Relaxed structures: LiAlH4

Films of LiAlH4 with (110) faces were cut to different thicknesses. Each has the bulk's composition, and bare surfaces. The in-plane lattice was held at the bulk's, and all atoms relaxed.

LiAlH4 (P-43m), relaxed in PBEsol (VASP):
{"group": "P-43m", "cell": {"a": 4.006}, "sites": [["Al", "1a", 0, 0, 0], ["H", "4e", 0.2349, 0.2349, 0.2349], ["Li", "1b", 0.5, 0.5, 0.5]]}

The (110) surface of LiAlH4 (P-43m), 5.7 Å film, relaxed in PBEsol (VASP):
12
Lattice="4.0059 0 0 0 5.6651 0 0 0 18.4995" pbc="T T F"
H 3.145 2.833 6.309
Al 3.995 2.833 7.65
H 1.074 1.604 7.911
H 1.074 4.061 7.911
Li 1.471 0 8.741
H 3.262 2.833 9.144
H 3.262 0 9.355
Li 1.471 2.833 9.758
H 1.074 1.229 10.589
H 1.074 4.437 10.589
Al 3.995 0 10.849
H 3.145 0 12.19

The (110) surface of LiAlH4 (P-43m), 8.5 Å film, relaxed in PBEsol (VASP):
18
Lattice="4.0059 0 0 0 5.6651 0 0 0 21.3363" pbc="T T F"
H 2.991 2.833 6.535
H 0.941 1.519 7.837
Al 3.975 2.833 7.804
H 0.941 4.147 7.837
Li 1.775 0 8.131
H 3.173 0 9.292
H 3.182 2.833 9.253
Al 0.023 0 10.668
H 1.052 1.263 10.668
Li 1.972 2.833 10.668
H 1.052 4.402 10.668
H 3.173 0 12.045
H 3.182 2.833 12.083
Li 1.775 0 13.205
H 0.941 1.519 13.499
Al 3.975 2.833 13.532
H 0.941 4.147 13.499
H 2.991 2.833 14.801

The (110) surface of LiAlH4 (P-43m), 11.3 Å film, relaxed in PBEsol (VASP):
24
Lattice="4.0059 0 0 0 5.6651 0 0 0 24.1731" pbc="T T F"
H 3.211 2.833 6.439
Al 0.053 2.833 7.782
H 1.131 1.598 8.026
H 1.131 4.067 8.026
Li 1.423 0 8.839
H 3.313 2.833 9.258
H 3.183 0 9.487
Li 1.594 2.833 9.972
H 1.011 1.224 10.73
H 1.011 4.441 10.73
Al 3.926 0 10.965
H 3.047 2.833 11.858
H 3.047 0 12.315
Al 3.926 2.833 13.208
H 1.011 1.608 13.444
H 1.011 4.057 13.444
Li 1.594 0 14.201
H 3.183 2.833 14.686
H 3.313 0 14.915
Li 1.423 2.833 15.334
H 1.131 1.234 16.147
H 1.131 4.431 16.147
Al 0.053 0 16.391
H 3.211 0 17.735

The (110) surface of LiAlH4 (P-43m), 14.2 Å film, relaxed in PBEsol (VASP):
30
Lattice="4.0059 0 0 0 5.6651 0 0 0 27.0099" pbc="T T F"
H 3.02 2.833 6.431
Al 3.992 2.833 7.707
H 0.963 1.523 7.773
H 0.963 4.142 7.773
Li 1.733 0 8.187
H 3.191 2.833 9.153
H 3.183 0 9.301
Li 2.002 2.833 10.533
Al 0.011 0 10.706
H 1.001 1.296 10.674
H 1.001 4.369 10.674
H 3.061 0 12.01
H 3.041 2.833 12.157
Li 1.978 0 13.505
H 0.908 1.496 13.505
Al 3.975 2.833 13.505
H 0.908 4.169 13.505
H 3.041 2.833 14.853
H 3.061 0 14.999
Al 0.011 0 16.304
H 1.001 1.296 16.336
H 1.001 4.369 16.336
Li 2.002 2.833 16.477
H 3.183 0 17.709
H 3.191 2.833 17.857
Li 1.733 0 18.823
H 0.963 1.523 19.237
H 0.963 4.142 19.237
Al 3.992 2.833 19.303
H 3.02 2.833 20.579
